Relaxed point defects in Cd3SiO5 (P4/nmm)

Each is one defect in a periodic cell, named by the atoms that it adds and removes. Nearby atoms may have rearranged, and its site needn't be the most stable one. Unless it was free, the lattice is the bulk crystal's, which may come from another functional.

One O vacancy (Cd24O39Si8, charge +2), relaxed in r2SCAN:
71
Lattice="0 0 -9.9943 6.8268 6.8268 -4.9971 6.8268 -6.8268 -4.9971" pbc="T T T"
O 11.867 -1.778 -18.027
Cd 10.263 -3.388 -17.484
O 11.952 0.412 -16.043
O 9.823 -1.735 -15.929
Si 11.946 1.706 -15.048
Cd 8.531 -5.121 -14.913
Si 8.531 -1.728 -14.935
Cd 8.532 1.706 -14.793
O 6.404 1.704 -14.036
O 10.662 1.705 -14.038
O 6.459 -5.122 -13.93
O 8.532 -3.05 -13.93
O 8.53 -0.439 -13.942
O 8.531 3.851 -13.943
O 5.042 -1.634 -13.03
O 12.015 -1.632 -13.029
Cd 6.614 -3.204 -12.676
Cd 6.614 6.615 -12.674
Cd 3.436 -0.025 -12.486
Cd 13.627 -0.025 -12.487
Cd 6.823 0.069 -12.458
Cd 10.241 0.066 -12.462
Cd 6.824 3.341 -12.459
Cd 10.241 3.343 -12.462
O 8.535 1.706 -11.957
O 5.123 -3.829 -11.048
O 7.238 -1.715 -11.045
O 9.823 -1.715 -11.046
O 7.238 5.123 -11.045
O 2.997 -1.68 -10.932
O 5.091 0.412 -10.93
O 11.972 0.413 -10.933
O 5.09 2.998 -10.932
Cd 5.145 -1.737 -10.185
Cd 11.918 -1.734 -10.185
Cd 5.145 5.146 -10.186
Si 8.532 -1.708 -10.049
Si 8.531 5.12 -10.049
Si 1.705 -1.687 -9.938
Si 5.097 1.705 -9.938
Cd 8.531 1.706 -9.797
O 6.402 -5.119 -9.041
O 8.532 -2.989 -9.036
O 8.53 -0.422 -9.042
O 8.53 3.835 -9.04
O 1.705 -0.365 -8.93
O 3.776 1.707 -8.931
O 6.387 1.707 -8.945
O 10.676 1.706 -8.945
O 5.187 -1.783 -8.032
Cd 3.622 -0.21 -7.674
Cd 3.62 3.62 -7.673
Cd 6.799 -3.389 -7.49
Cd 6.896 -0.003 -7.463
Cd 10.171 -0.005 -7.465
Cd 6.896 3.415 -7.461
Cd 10.168 3.415 -7.463
O 8.535 1.704 -6.96
O 2.995 -1.702 -6.049
O 5.115 0.414 -6.049
O 5.116 2.999 -6.048
O 5.145 -3.828 -5.934
O 7.237 -1.734 -5.933
O 7.238 5.148 -5.933
Cd 5.09 -1.68 -5.189
Si 5.119 1.706 -5.052
Si 5.137 -5.121 -4.943
Cd 1.707 1.706 -4.528
O 1.703 -0.426 -4.04
O 3.838 1.706 -4.04
O 1.706 1.705 -2.059

One interstitial O atom (Cd24O41Si8, charge -2), loosely relaxed in r2SCAN:
73
Lattice="0 0 -9.9943 6.8268 6.8268 -4.9971 6.8268 -6.8268 -4.9971" pbc="T T T"
O 11.952 -1.598 -18.037
Cd 13.566 -0.009 -17.552
O 9.874 -1.752 -16.013
O 11.864 0.399 -15.949
Si 8.59 -1.786 -15.005
Si 11.896 1.704 -14.983
Cd 8.381 1.702 -14.863
Cd 8.531 -5.12 -14.747
O 6.385 -5.129 -14.222
O 8.526 -0.443 -14.083
O 8.535 3.851 -14.086
O 10.589 1.7 -14.009
O 8.664 -3.005 -13.936
O 6.398 1.715 -13.86
O 5.141 -1.825 -13.048
Cd 6.743 -3.412 -12.554
Cd 6.76 -0.032 -12.597
Cd 6.797 3.422 -12.568
Cd 10.141 0.007 -12.531
Cd 10.158 3.404 -12.539
O 7.897 -5.125 -11.983
O 8.585 1.715 -11.969
O 11.864 0.41 -11.131
O 3.047 -1.662 -11.021
O 7.267 -1.655 -11.025
O 9.859 -1.702 -11.004
O 5.162 0.402 -11.003
O 5.168 3.009 -11
O 7.269 5.068 -11.025
O 5.034 -3.817 -10.95
Cd 5.161 -1.71 -10.184
Cd 5.159 5.118 -10.181
Si 11.895 1.702 -10.141
Si 8.555 -1.715 -10.032
Si 1.763 -1.635 -10.012
Si 5.151 1.704 -10.029
Cd 8.516 1.704 -9.839
O 8.543 -3.018 -9.055
O 3.839 1.706 -9.09
O 10.646 1.706 -9.094
O 6.387 -5.123 -9.026
O 8.556 -0.437 -9.01
O 6.426 1.701 -9.003
O 8.557 3.845 -9.01
O 1.829 -0.413 -8.945
O 5.172 -1.641 -8.038
O 5.179 5.049 -8.036
Cd 6.845 -6.772 -7.547
Cd 6.866 -3.493 -7.535
Cd 3.59 -0.02 -7.519
Cd 6.898 -0.048 -7.507
Cd 10.254 0.02 -7.51
Cd 3.6 3.417 -7.506
Cd 6.906 3.449 -7.502
O 8.658 1.708 -7.013
O 8.518 -5.128 -6.936
O 3.699 1.689 -6.206
O 5.046 -3.834 -6.136
O 7.318 -1.923 -6.011
O 3.033 -1.719 -6.006
O 7.315 5.321 -6.012
O 5.666 0.303 -5.755
O 5.638 3.106 -5.771
Cd 5.171 -1.761 -5.217
Cd 5.173 5.169 -5.207
Si 5.073 1.702 -5.077
Si 1.729 -1.702 -5.033
Cd 1.814 1.704 -4.971
O 1.713 -0.399 -4.058
O 3.949 1.706 -3.807
Cd 3.432 -3.432 -2.517
Cd 3.383 0.043 -2.479
Cd 3.412 3.391 -2.497

One interstitial O atom (Cd24O41Si8, charge -1, atomic moments summing to 0.9 μB), loosely relaxed in r2SCAN:
73
Lattice="0 0 -9.9943 6.8268 6.8268 -4.9971 6.8268 -6.8268 -4.9971" pbc="T T T"
O 11.952 -1.649 -18.035
Cd 13.572 -0.064 -17.562
Cd 10.226 -3.424 -17.475
Cd 10.254 0.016 -17.495
O 9.873 -1.74 -15.991
O 11.898 0.402 -15.976
Si 8.584 -1.766 -14.991
Si 11.931 1.703 -15.003
Cd 8.429 1.704 -14.831
O 6.411 -5.127 -14.137
O 8.538 3.844 -14.051
O 8.533 -0.436 -14.048
O 10.638 1.701 -14.007
O 8.636 -3.013 -13.943
O 6.358 1.704 -13.949
O 5.135 -1.775 -13.04
Cd 6.745 -3.359 -12.565
Cd 6.772 0.001 -12.579
Cd 6.788 3.395 -12.569
Cd 3.429 -3.43 -12.501
Cd 3.383 0.024 -12.466
Cd 10.185 0.016 -12.519
Cd 10.193 3.393 -12.523
O 8.566 1.709 -11.998
O 7.889 -5.124 -11.932
O 11.906 0.413 -11.08
O 5.068 -3.822 -10.978
O 3.046 -1.674 -10.997
O 7.277 -1.655 -11.028
O 9.867 -1.701 -11.016
O 5.151 0.405 -11.002
O 5.155 3.003 -11.001
O 7.278 5.062 -11.029
Cd 5.171 -1.712 -10.192
Cd 5.172 5.118 -10.19
Si 11.928 1.703 -10.085
Si 1.757 -1.652 -9.996
Si 8.566 -1.708 -10.036
Si 5.155 1.704 -10.021
Cd 8.537 1.703 -9.857
Cd 1.724 1.705 -9.788
O 8.552 -3.008 -9.052
O 3.85 1.704 -9.057
O 10.661 1.705 -9.061
O 6.429 -5.123 -9.047
O 8.579 -0.426 -9.019
O 6.44 1.702 -9.011
O 8.578 3.834 -9.019
O 1.808 -0.406 -8.947
O 5.202 -1.693 -8.046
O 5.205 5.098 -8.045
Cd 3.624 -0.072 -7.555
Cd 3.625 3.475 -7.552
Cd 6.846 -6.79 -7.538
Cd 6.854 -3.462 -7.534
Cd 6.931 -0.034 -7.502
Cd 6.931 3.439 -7.501
O 8.51 -5.125 -6.951
O 8.628 1.705 -6.99
O 3.54 1.699 -6.226
O 5.084 -3.834 -6.083
O 7.309 -1.858 -6
O 3.042 -1.719 -6.017
O 7.307 5.264 -6
O 5.485 0.331 -5.887
O 5.482 3.077 -5.889
Cd 5.17 -1.749 -5.201
Cd 5.169 5.155 -5.199
Si 5.019 1.704 -5.084
Si 1.74 -1.711 -5.038
Cd 1.778 1.703 -4.911
O 1.724 -0.412 -4.054
O 3.899 1.706 -3.83

One interstitial Si atom (Cd24O40Si9, charge +4), loosely relaxed in r2SCAN:
73
Lattice="0 0 -9.9943 6.8268 6.8268 -4.9971 6.8268 -6.8268 -4.9971" pbc="T T T"
O 11.974 -1.535 -18.162
Cd 10.207 0.012 -17.393
Cd 10.187 3.342 -17.384
Cd 9.701 -3.901 -16.405
O 9.8 -1.773 -15.895
O 11.93 0.351 -15.882
Si 8.463 -1.818 -14.932
Si 11.931 1.671 -14.918
Cd 8.51 1.702 -14.704
O 8.474 -3.31 -14.128
O 6.59 -5.191 -14.015
O 6.36 1.645 -13.92
O 10.639 1.685 -13.92
O 8.471 3.95 -13.9
O 8.485 -0.62 -13.845
O 5.095 -1.777 -12.973
Cd 6.663 -3.344 -12.508
Cd 3.503 -0.214 -12.547
Cd 6.827 0.004 -12.384
Cd 10.192 -0.012 -12.429
Cd 6.877 3.32 -12.35
Cd 10.184 3.363 -12.392
Cd 6.71 6.696 -12.4
O 8.502 1.681 -11.87
O 11.975 0.516 -11.065
O 7.196 -1.754 -10.965
O 5.061 0.382 -10.963
O 5.113 -3.886 -10.94
O 9.806 -1.785 -10.863
O 3.024 -1.696 -10.901
O 1.493 1.465 -10.93
O 5.031 2.972 -10.925
O 7.18 5.07 -10.898
Cd 12.082 -1.546 -10.424
Cd 8.446 -5.205 -10.051
Cd 5.103 -1.749 -10.128
Si 8.453 -1.741 -9.951
Si 1.707 -1.637 -9.96
Cd 5.102 5.101 -10.02
Si 4.996 1.641 -9.945
Si 8.495 5.098 -9.922
Cd 8.538 1.675 -9.688
Si 1.569 1.559 -9.205
O 3.511 1.651 -9.129
O 6.453 -5.123 -8.965
O 8.46 -3.118 -9
O 1.643 -0.245 -9.007
O 8.478 -0.478 -8.926
O 6.201 1.675 -8.865
O 10.787 1.668 -8.914
O 8.51 3.812 -8.918
O 5.027 -1.746 -7.988
O 5.02 5.013 -7.885
Cd 6.616 -3.299 -7.565
Cd 3.494 -0.166 -7.509
Cd 3.446 3.445 -7.488
Cd 6.943 -6.706 -7.393
Cd 6.864 0.016 -7.393
O 1.676 1.675 -7.367
Cd 6.808 3.377 -7.433
O 8.524 1.664 -6.889
O 7.211 -1.755 -5.965
O 5.106 0.365 -5.99
O 7.323 5.154 -6.047
O 5.151 -3.786 -5.908
O 2.944 -1.712 -5.936
O 5.049 2.978 -5.852
Cd 5.082 -1.721 -5.121
Si 5.199 -5.108 -4.973
Si 5.104 1.608 -4.963
O 1.682 -0.377 -3.974
O 3.721 1.592 -4.021
Cd 3.843 3.774 -3.705

O in place of one Cd atom (Cd23O41Si8, charge +2), loosely relaxed in r2SCAN:
72
Lattice="0 0 -9.9943 6.8268 6.8268 -4.9971 6.8268 -6.8268 -4.9971" pbc="T T T"
O 12.005 -1.633 -18.03
Cd 10.268 0.035 -17.477
Cd 10.267 3.374 -17.473
O 9.829 -1.722 -16.033
O 11.982 0.416 -15.957
Si 8.531 -1.741 -15.052
Cd 8.527 1.704 -14.827
O 6.408 -5.117 -14.034
O 8.529 -3.042 -14.05
O 8.536 -0.476 -14.016
O 6.415 1.701 -13.975
O 10.647 1.701 -13.982
O 8.536 3.875 -14.018
O 5.18 -1.785 -13.032
Cd 6.866 -3.462 -12.516
Cd 10.192 -3.459 -12.508
Cd 6.883 -0.018 -12.47
Cd 10.189 -0.02 -12.472
Cd 6.884 3.429 -12.473
Cd 10.186 3.429 -12.474
O 8.529 -5.117 -11.937
O 8.532 1.702 -11.917
O 1.757 1.741 -11.213
O 5.119 3.004 -11.052
O 5.154 -3.835 -10.955
O 3.001 -1.697 -11.034
O 7.244 -1.747 -10.956
O 9.821 -1.743 -10.954
O 5.114 0.408 -11.05
O 11.953 0.407 -11.05
O 7.245 5.157 -10.955
Cd 5.111 -1.7 -10.192
Cd 5.114 5.11 -10.19
Si 5.099 1.707 -10.072
Si 5.133 -5.125 -9.958
Si 1.704 -1.675 -10.047
Si 8.533 -1.731 -9.956
O 1.741 1.737 -9.98
Cd 8.535 1.704 -9.745
O 10.691 1.707 -9.05
O 1.702 -0.378 -9.048
O 8.528 -0.434 -8.962
O 3.844 1.711 -9.026
O 6.378 1.705 -9.049
O 8.528 3.842 -8.961
O 6.426 -5.125 -8.92
O 8.533 -3.028 -8.922
O 5.051 -1.63 -8.038
O 5.049 5.038 -8.038
Cd 6.635 -3.224 -7.65
Cd 6.637 6.631 -7.645
Cd 0.045 0.045 -7.525
Cd 3.362 0.04 -7.518
Cd 6.789 0.036 -7.479
Cd 6.792 3.373 -7.475
O 8.539 1.702 -6.998
O 5.125 -3.825 -6.058
O 2.994 -1.675 -5.955
O 7.235 -1.716 -6.041
O 5.078 0.415 -5.954
O 5.081 2.992 -5.953
O 7.234 5.123 -6.037
Cd 5.127 -1.721 -5.191
Cd 5.128 5.128 -5.192
Si 5.146 -5.121 -5.075
Si 1.706 -1.687 -4.958
Si 5.102 1.703 -4.956
Cd 1.704 1.704 -4.832
O 1.706 -0.39 -3.923
O 3.81 1.703 -3.915
Cd 3.596 -0.19 -2.642
Cd 3.598 3.596 -2.644

O in place of one Cd atom (Cd23O41Si8, charge -4), loosely relaxed in r2SCAN:
72
Lattice="0 0 -9.9943 6.8268 6.8268 -4.9971 6.8268 -6.8268 -4.9971" pbc="T T T"
O 11.747 -1.896 -18.013
O 9.749 -1.814 -16.044
O 11.389 0.421 -15.788
Si 8.512 -1.758 -14.999
Si 11.818 1.709 -14.953
Cd 8.564 -5.082 -14.937
Cd 8.508 1.705 -14.842
O 6.48 -4.959 -14.202
O 8.529 -3.027 -14.008
O 8.589 -0.436 -14.04
O 6.398 1.57 -14.021
O 8.408 3.879 -14.006
O 10.541 1.971 -13.943
O 12.017 -1.631 -13.221
O 4.986 -1.533 -13.103
Cd 3.715 -3.413 -12.609
Cd 13.594 -0.057 -12.573
Cd 6.718 3.361 -12.565
Cd 6.811 -0.133 -12.549
Cd 10.193 0.141 -12.487
Cd 7.193 -4.176 -12.226
O 8.453 1.606 -11.982
O 7.284 -1.789 -11.092
O 11.976 0.442 -11.051
O 5.012 2.917 -11.062
O 5.201 -3.886 -11.012
O 3.035 -1.903 -11.022
O 5.117 0.352 -10.953
O 9.891 -1.496 -10.909
O 7.246 4.54 -10.777
Cd 5.215 5.209 -10.486
Cd 5.184 -1.763 -10.221
Cd 12.017 -1.633 -10.102
Si 1.741 -1.695 -10.05
Si 8.53 -1.717 -10.048
Si 5.069 1.688 -10.01
Si 8.53 4.985 -9.945
Cd 8.528 1.683 -9.844
O 1.897 -0.351 -9.212
O 6.39 1.764 -9.051
O 8.474 -2.986 -9.025
O 8.402 -0.427 -9.029
O 10.705 1.59 -9.006
O 3.798 1.709 -9.021
O 6.235 -5.157 -8.904
O 8.797 3.713 -8.925
O 5.259 -1.834 -8.083
Cd 3.705 3.705 -7.705
Cd 10.172 -3.47 -7.572
Cd 3.368 -3.177 -7.568
Cd 10.165 -0.093 -7.556
Cd 6.692 -0.015 -7.552
Cd 6.779 -3.421 -7.5
Cd 6.976 3.358 -7.482
Cd 2.677 0.354 -7.224
O 8.392 1.575 -6.978
O 2.5 2.479 -6.561
O 0.599 0.575 -6.391
O 5.025 0.469 -6.097
O 7.274 5.157 -6.054
O 4.936 -3.799 -6.019
O 7.183 -1.71 -5.956
O 2.936 -1.644 -6.005
O 5.345 3.072 -5.902
Cd 5.066 -1.639 -5.25
Si 5.135 -5.094 -5.048
Si 5.107 1.709 -5.047
Cd 1.614 1.602 -4.726
O 3.843 1.66 -4.02
O 1.668 -0.595 -3.901
Cd 3.397 -0.029 -2.494
O 1.678 1.672 -2.102

O in place of one Cd atom (Cd23O41Si8, charge -1, atomic moments summing to 0.9 μB), loosely relaxed in r2SCAN:
72
Lattice="0 0 -9.9943 6.8268 6.8268 -4.9971 6.8268 -6.8268 -4.9971" pbc="T T T"
O 12.044 -0.998 -18.082
Cd 10.102 0.167 -17.363
O 9.846 -1.742 -16.06
O 11.714 0.39 -15.817
Si 8.577 -1.71 -15.027
Si 11.908 1.719 -14.947
Cd 8.547 1.734 -14.791
O 8.622 -0.402 -14.051
O 6.426 -4.922 -14.048
O 8.588 -2.979 -14.024
O 6.423 1.635 -13.987
O 8.516 3.838 -13.989
O 10.651 1.867 -13.908
O 5.095 4.458 -13.263
O 11.946 -1.675 -12.961
O 5.088 -1.611 -13.026
Cd 3.566 -3.365 -12.551
Cd 6.843 -0.086 -12.526
Cd 3.417 -0.033 -12.494
Cd 10.233 0.087 -12.479
Cd 6.976 -3.584 -12.387
Cd 3.242 3.23 -12.359
Cd 6.97 3.256 -12.375
O 8.499 1.587 -11.947
O 5.165 -3.847 -10.987
O 3.041 -1.796 -11.006
O 7.271 -1.748 -10.995
O 5.148 0.426 -10.985
O 11.985 0.495 -11.002
O 5.084 3.011 -11.003
O 9.843 -1.627 -10.934
O 7.208 4.909 -10.908
Cd 5.144 -1.692 -10.19
Cd 5.155 5.146 -10.147
Si 1.766 -1.691 -9.983
Si 8.54 -1.7 -9.962
Si 5.122 1.725 -10.001
Si 8.511 5.086 -9.986
Cd 8.558 1.711 -9.806
Cd 1.673 1.668 -9.735
O 6.404 -5.115 -8.987
O 8.522 -3.001 -8.978
O 1.883 -0.404 -9.044
O 8.485 -0.408 -8.97
O 3.852 1.728 -8.999
O 10.663 1.727 -9.005
O 6.434 1.766 -9.029
O 8.644 3.826 -8.946
O 5.197 -1.709 -8.043
Cd 6.867 -6.778 -7.485
Cd 6.77 -3.368 -7.519
Cd 3.448 -3.229 -7.549
Cd 6.75 0.017 -7.519
Cd 6.925 3.397 -7.474
Cd 3.502 3.497 -7.539
Cd 3.25 0.137 -7.396
O 8.454 1.696 -6.944
O 1.979 1.981 -6.893
O 5.045 -3.771 -6.023
O 2.978 -1.661 -5.986
O 7.257 -1.687 -5.993
O 5.083 0.424 -6.005
O 5.212 2.996 -5.973
O 7.313 5.16 -6.008
Cd 5.177 5.171 -5.449
Cd 5.134 -1.683 -5.174
Si 5.138 -5.043 -4.994
Si 5.131 1.701 -4.984
Cd 1.686 1.686 -4.817
O 1.659 -0.425 -4.022
O 3.83 1.693 -4.004
O 1.708 1.62 -1.936

O in place of one Cd atom (Cd23O41Si8, charge -3, atomic moments summing to 0.9 μB), relaxed in r2SCAN:
72
Lattice="0 0 -9.9943 6.8268 6.8268 -4.9971 6.8268 -6.8268 -4.9971" pbc="T T T"
O 11.726 -1.922 -18.014
O 9.739 -1.792 -16.035
O 11.568 0.397 -15.865
Cd 11.956 -1.691 -15.384
Si 8.505 -1.751 -14.987
Si 11.842 1.69 -14.973
Cd 8.537 -5.113 -14.898
Cd 8.506 1.698 -14.834
O 6.457 -4.907 -14.175
O 8.55 -3.026 -13.994
O 8.568 -0.435 -14.024
O 6.392 1.606 -14.039
O 10.564 1.895 -13.961
O 8.442 3.86 -14.002
O 11.98 -1.622 -13.16
O 4.998 -1.546 -13.091
Cd 3.675 -3.403 -12.616
Cd 6.725 3.396 -12.557
Cd 6.797 -0.09 -12.534
Cd 13.583 -0.068 -12.544
Cd 10.187 0.121 -12.468
Cd 7.14 -3.923 -12.28
O 8.429 1.603 -11.98
O 7.274 -1.801 -11.093
O 5.192 -3.879 -11.009
O 3.022 -1.903 -11.043
O 11.97 0.433 -11.014
O 5.03 2.915 -11.044
O 9.878 -1.569 -10.942
O 5.104 0.351 -10.938
O 7.216 4.724 -10.844
Cd 5.163 -1.759 -10.213
Si 1.747 -1.706 -10.043
Si 8.528 -1.731 -10.048
Si 5.077 1.683 -9.993
Si 8.514 5.009 -9.962
Cd 8.526 1.68 -9.842
O 1.925 -0.37 -9.193
O 8.463 -2.994 -9.02
O 8.431 -0.433 -9.048
O 10.686 1.622 -8.999
O 3.803 1.725 -9
O 6.393 1.752 -9.031
O 6.277 -5.177 -8.942
O 8.726 3.732 -8.945
O 5.256 -1.828 -8.074
Cd 3.672 3.668 -7.668
Cd 10.164 -3.48 -7.55
Cd 3.388 -3.202 -7.588
Cd 10.205 -0.092 -7.554
Cd 6.777 -3.436 -7.492
Cd 6.731 -0.036 -7.539
Cd 6.97 3.337 -7.452
Cd 2.918 0.295 -7.294
O 8.405 1.557 -6.973
O 0.757 0.732 -6.591
O 2.394 2.38 -6.579
O 5.019 0.453 -6.096
O 4.931 -3.811 -6.04
O 2.939 -1.651 -6.007
O 7.264 5.137 -6.028
O 7.177 -1.731 -5.943
O 5.267 3.054 -5.944
Cd 5.065 -1.662 -5.236
Cd 5.176 5.175 -5.102
Si 5.123 -5.085 -5.036
Si 5.094 1.704 -5.048
Cd 1.621 1.616 -4.684
O 3.833 1.648 -4.019
O 1.652 -0.553 -3.937
Cd 3.392 -0.036 -2.488
O 1.675 1.673 -2.073

O in place of one Si atom (Cd24O41Si7, charge +2, atomic moments summing to 1.8 μB), loosely relaxed in r2SCAN:
72
Lattice="0 0 -9.9943 6.8268 6.8268 -4.9971 6.8268 -6.8268 -4.9971" pbc="T T T"
O 9.858 -1.757 -16.033
O 11.95 0.406 -16.023
Cd 11.935 -1.717 -15.154
Si 8.595 -1.761 -14.998
Cd 8.573 1.707 -14.864
Cd 8.526 -5.118 -14.822
O 6.411 -5.119 -13.974
O 8.646 -3.051 -13.987
O 8.61 -0.443 -14.043
O 6.449 1.708 -14.012
O 10.67 1.706 -14.032
O 8.611 3.858 -14.045
O 5.121 -1.671 -13.002
O 5.119 5.084 -13.001
Cd 6.912 0.013 -12.58
Cd 6.911 3.408 -12.586
Cd 6.799 -3.361 -12.544
Cd 10.269 0.031 -12.501
Cd 10.268 3.379 -12.501
Cd 6.804 6.782 -12.542
Cd 10.226 -3.329 -12.364
O 8.55 1.706 -11.969
O 5.18 0.564 -11.115
O 5.197 2.852 -11.105
O 5.124 -3.817 -11.024
O 3.032 -1.657 -11.039
O 7.186 -1.638 -11.031
O 11.96 0.421 -10.988
O 7.187 5.055 -11.032
O 9.787 -1.597 -10.945
O 4.452 1.713 -10.867
Cd 5.107 -1.694 -10.156
Cd 11.941 -1.665 -10.147
Si 5.132 -5.12 -10.039
Si 1.769 -1.65 -10.004
Si 8.459 -1.641 -10.005
Si 8.459 5.055 -10.005
Cd 8.522 -5.119 -9.885
Cd 8.503 1.708 -9.83
O 6.429 -5.121 -9.051
O 8.459 -2.967 -9.059
O 1.819 -0.36 -8.995
O 8.403 -0.357 -8.988
O 10.639 1.707 -9.006
O 8.401 3.771 -8.987
O 4.573 1.703 -8.58
O 5.874 1.702 -8.644
O 5.102 -1.643 -8.009
O 5.102 5.056 -8.009
Cd 10.197 -3.35 -7.63
Cd 6.836 -6.775 -7.49
Cd 6.835 -3.467 -7.491
Cd 10.233 0.002 -7.518
Cd 10.23 3.41 -7.517
Cd 3.397 -0.088 -7.368
Cd 6.85 -0.093 -7.36
Cd 6.849 3.502 -7.359
O 8.514 -5.119 -6.972
O 1.916 1.704 -7.043
O 8.434 1.708 -7.026
O 5.132 -3.833 -5.992
O 2.96 -1.818 -5.947
O 7.265 -1.805 -5.943
O 5.126 0.391 -5.933
O 5.125 3.024 -5.932
O 7.265 5.217 -5.945
Cd 5.114 -1.746 -5.151
Si 5.12 -5.119 -4.991
Si 5.126 1.707 -4.973
O 1.633 -0.446 -4.062
O 3.82 1.708 -3.989
Cd 3.371 -0.064 -2.634

O in place of one Si atom (Cd24O41Si7, charge -2), loosely relaxed in r2SCAN:
72
Lattice="0 0 -9.9943 6.8268 6.8268 -4.9971 6.8268 -6.8268 -4.9971" pbc="T T T"
O 11.945 -1.606 -17.986
Cd 10.299 0.024 -17.475
Cd 13.596 0.018 -17.494
O 9.825 -1.78 -15.981
O 11.953 0.383 -15.884
Si 8.521 -1.71 -15.007
Si 8.522 5.123 -15.008
Cd 8.542 1.706 -14.869
O 6.441 -5.12 -14.108
O 8.455 -2.953 -13.983
O 8.563 -0.392 -14.045
O 6.441 1.706 -13.989
O 10.651 1.706 -13.954
O 8.565 3.805 -14.046
O 11.939 -1.653 -13.072
O 5.123 -1.804 -12.986
Cd 3.473 -3.434 -12.478
Cd 6.77 -3.432 -12.495
Cd 10.268 -0.006 -12.518
Cd 13.643 0.001 -12.498
Cd 6.975 0.055 -12.492
Cd 6.979 3.356 -12.491
O 8.126 -5.12 -11.907
O 8.613 1.706 -11.924
O 5.097 0.504 -11.388
O 5.098 2.914 -11.394
O 9.829 -1.726 -11.014
O 2.999 -1.632 -10.984
O 7.242 -1.612 -10.983
O 11.945 0.404 -11.034
O 7.243 5.026 -10.984
O 5.126 -3.797 -10.887
O 4.802 1.711 -10.599
Cd 5.12 -1.565 -10.225
Cd 5.12 4.979 -10.224
Cd 11.958 -1.682 -10.128
Si 8.543 -1.692 -10.007
Si 8.544 5.106 -10.007
Si 5.121 -5.12 -9.946
Cd 8.506 -5.121 -9.867
Cd 1.855 1.707 -9.751
Cd 8.445 1.706 -9.736
O 8.486 -3.019 -9.059
O 10.663 1.709 -9.082
O 1.63 -0.461 -8.985
O 8.624 -0.462 -8.97
O 8.623 3.875 -8.97
O 6.403 -5.12 -8.939
O 6.575 1.706 -8.701
O 3.658 1.705 -8.581
O 5.112 -1.76 -8.075
Cd 10.113 -3.415 -7.56
Cd 3.445 -3.407 -7.523
Cd 6.817 -3.414 -7.5
Cd 3.465 -0.045 -7.496
Cd 6.756 -0.014 -7.531
Cd 6.752 3.427 -7.536
Cd 3.462 3.458 -7.494
O 8.475 -5.119 -6.936
O 8.916 1.708 -6.922
O 5.12 -3.815 -6.037
O 3.003 -1.688 -6.016
O 7.242 -1.672 -6.031
O 7.242 5.085 -6.031
O 5.132 0.379 -5.886
O 5.133 3.034 -5.887
Si 5.13 -5.119 -5.051
Cd 5.131 -1.73 -5.129
Si 5.123 1.707 -4.957
O 1.661 -0.395 -4.061
O 3.789 1.707 -4.018
Cd 3.282 0.01 -2.556

O in place of one Si atom (Cd24O41Si7, charge +3, atomic moments summing to 0.9 μB), loosely relaxed in r2SCAN:
72
Lattice="0 0 -9.9943 6.8268 6.8268 -4.9971 6.8268 -6.8268 -4.9971" pbc="T T T"
O 9.865 -1.792 -16.03
O 11.938 0.408 -16.041
Cd 11.927 -1.674 -15.138
Si 8.594 -1.772 -15.001
Cd 8.573 1.706 -14.872
Cd 8.504 -5.119 -14.776
O 8.623 -0.437 -14.068
O 8.622 3.851 -14.067
O 8.605 -3.043 -13.967
O 6.447 1.708 -13.994
O 10.676 1.706 -14.037
O 6.399 -5.12 -13.942
O 5.109 -1.622 -13.006
O 5.106 5.032 -13.005
Cd 6.737 -3.303 -12.586
Cd 6.931 0.003 -12.603
Cd 6.929 3.419 -12.611
Cd 6.74 6.721 -12.587
Cd 10.262 0.05 -12.495
Cd 10.26 3.359 -12.494
Cd 10.238 -3.292 -12.373
O 8.544 1.706 -11.967
O 5.191 0.589 -11.082
O 5.113 -3.82 -11.042
O 3.036 -1.629 -11.036
O 7.162 -1.62 -11.031
O 9.772 -1.585 -10.954
O 11.967 0.421 -10.985
O 5.244 2.835 -11.042
O 7.163 5.042 -11.033
O 4.509 1.727 -10.847
Cd 11.93 -1.667 -10.16
Cd 5.098 -1.732 -10.145
Si 5.133 -5.12 -10.049
Si 1.767 -1.643 -10.005
Si 8.443 -1.639 -10.013
Si 8.443 5.054 -10.014
Cd 8.528 -5.119 -9.938
Cd 8.534 1.708 -9.829
O 6.443 -5.122 -9.075
O 8.435 -2.978 -9.084
O 1.781 -0.37 -8.974
O 8.407 -0.36 -8.985
O 10.642 1.706 -8.995
O 8.403 3.776 -8.986
O 5.876 1.703 -8.575
O 4.603 1.7 -8.531
O 5.086 -1.61 -8.009
O 5.082 5.025 -8.006
Cd 10.165 -3.348 -7.658
Cd 6.855 -6.746 -7.479
Cd 6.853 -3.497 -7.481
Cd 10.214 -0.006 -7.514
Cd 10.212 3.415 -7.514
Cd 3.41 -0.125 -7.376
Cd 6.867 -0.117 -7.341
Cd 6.866 3.528 -7.339
O 2.102 1.704 -7.068
O 8.403 1.707 -7.038
O 5.139 -3.835 -5.988
O 2.947 -1.828 -5.957
O 7.267 -1.822 -5.953
O 7.265 5.233 -5.952
O 5.149 0.388 -5.925
O 5.148 3.026 -5.925
Cd 5.105 -1.746 -5.164
Si 5.122 -5.12 -4.982
Si 5.133 1.707 -4.971
O 1.611 -0.435 -4.087
O 3.819 1.708 -3.991
Cd 3.342 -0.069 -2.663
O 1.724 1.708 -1.939
